Relaxed point defects in Cu3PSe4 (Pmn21)

Each is one defect in a periodic cell, named by the atoms that it adds and removes. Nearby atoms may have rearranged, and its site needn't be the most stable one. Unless it was free, the lattice is the bulk crystal's, which may come from another functional.

One interstitial S atom (Cu24P8SSe32, charge -2), loosely relaxed in r2SCAN:
65
Lattice="7.6747 6.6686 -6.3768 7.6747 -6.6686 -6.3768 -7.6747 6.6686 -6.3768" pbc="T T T"
P 7.682 5.51 -15.925
Se 5.802 4.5 -15.152
Se 9.564 4.457 -15.182
Se 3.842 7.96 -15.138
Cu 14.793 0.42 -12.956
Cu 7.849 0.823 -12.85
P 3.916 7.941 -12.858
Cu 2.174 11.267 -12.859
P 11.463 1.25 -12.785
Cu 9.601 4.511 -12.806
P 3.827 1.4 -12.685
Cu 5.745 4.442 -12.743
Cu 0.027 7.772 -12.721
Cu 1.951 4.163 -12.536
Se 1.182 1.921 -12.243
Se 6.064 2.147 -12.141
Se 3.82 5.835 -12.114
Se 2.058 8.988 -12.08
Se 9.559 2.239 -12.016
Se 3.903 -0.81 -11.912
Se 7.671 5.555 -11.89
Se 0.06 5.561 -11.819
Se 0.095 11.824 -11.814
S 3.433 3.217 -10.967
Cu 1.712 2.249 -9.926
Cu 5.736 2.159 -9.769
Cu 3.774 5.363 -9.754
Cu -1.834 2.198 -9.663
Cu 2.005 8.893 -9.691
Cu 9.486 2.181 -9.63
P 7.688 5.535 -9.623
P -0.087 5.61 -9.551
Cu -1.907 8.932 -9.632
P 7.689 -1.142 -9.54
Cu 11.468 -0.988 -9.535
Cu 3.9 -0.889 -9.513
Se 5.871 4.438 -8.859
Se 5.812 -2.225 -8.771
Se 0.032 0.975 -8.767
Se -1.938 4.478 -8.838
Se 9.544 4.46 -8.847
Se 0.022 7.717 -8.828
Se 9.528 -2.229 -8.716
Se 7.611 0.971 -8.746
Se 1.666 4.488 -8.72
Se 3.805 7.684 -8.747
Se -3.792 7.876 -8.706
Se 3.778 1.311 -8.587
Cu -1.973 4.642 -6.457
Cu 5.73 4.676 -6.496
Cu 5.832 -2.177 -6.388
Cu 0.048 1.119 -6.369
Cu 2.035 4.485 -6.378
P 3.895 1.114 -6.342
Se 5.784 -4.478 -5.673
Se -1.918 2.364 -5.684
Se 3.879 -1.018 -5.583
Se 2.041 2.225 -5.577
Se 5.726 2.324 -5.641
Se 3.843 5.793 -5.572
Se 0.058 5.366 -5.451
Cu -2.044 2.225 -3.302
Cu 3.797 -0.989 -3.21
Cu 1.913 2.189 -3.174
Se -0.08 0.953 -2.484

One interstitial S atom (Cu24P8SSe32), loosely relaxed in r2SCAN:
65
Lattice="7.6747 6.6686 -6.3768 7.6747 -6.6686 -6.3768 -7.6747 6.6686 -6.3768" pbc="T T T"
P 7.696 5.51 -15.969
Se 9.551 4.444 -15.173
Se 5.828 4.492 -15.207
Se 3.836 7.86 -15.071
Cu 8.01 0.719 -12.871
P 11.511 1.144 -12.788
Cu 1.831 4.448 -12.825
Cu 5.841 4.447 -12.827
Cu 9.614 4.483 -12.786
P 3.836 7.764 -12.802
Cu 2.105 11.206 -12.814
P 3.835 1.356 -12.595
Se 1.482 2.116 -12.314
Se 6.192 2.117 -12.314
Se 2.006 8.902 -12.059
Se 9.676 2.197 -12.02
Se 3.836 5.643 -12.041
Se 3.837 -0.807 -11.857
Se -0.03 5.544 -11.873
Se 7.702 5.546 -11.872
Se 0.042 11.966 -11.855
S 3.837 2.577 -10.887
Cu 1.872 2.113 -9.915
Cu 5.801 2.111 -9.917
Cu 1.954 8.881 -9.682
P 7.651 -1.156 -9.594
Cu 11.509 -1.005 -9.619
Cu -1.883 2.153 -9.626
Cu 9.557 2.156 -9.629
P -0.018 5.516 -9.61
P 7.687 5.516 -9.608
Cu 3.836 5.613 -9.613
Cu 3.833 -0.885 -9.458
Cu -1.891 8.866 -9.545
Cu -3.838 5.727 -9.421
Se 1.812 4.413 -8.853
Se 5.858 4.412 -8.856
Se 5.796 -2.22 -8.801
Se 9.519 -2.176 -8.828
Se 0.057 0.977 -8.826
Se 7.617 0.978 -8.828
Se -1.859 4.429 -8.814
Se 9.532 4.429 -8.813
Se 0.067 7.606 -8.835
Se 3.836 7.831 -8.69
Se -3.84 7.967 -8.592
Se 3.836 1.292 -8.456
Cu 7.339 -5.949 -6.493
Cu 1.95 4.483 -6.474
Cu 5.724 4.48 -6.475
Cu 5.735 -2.188 -6.415
Cu 0.038 1.095 -6.402
Cu 7.636 1.093 -6.404
Cu -2.106 4.539 -6.438
P 3.837 1.076 -6.202
Se -2.008 2.235 -5.68
Se 5.672 -4.471 -5.642
Se 3.838 5.704 -5.634
Se 3.839 -1.024 -5.451
Se 1.994 2.243 -5.55
Se 5.682 2.243 -5.549
Se -0.043 5.297 -5.479
Cu -1.956 2.214 -3.303
Cu 1.886 2.204 -3.167
Se -0.068 0.937 -2.458
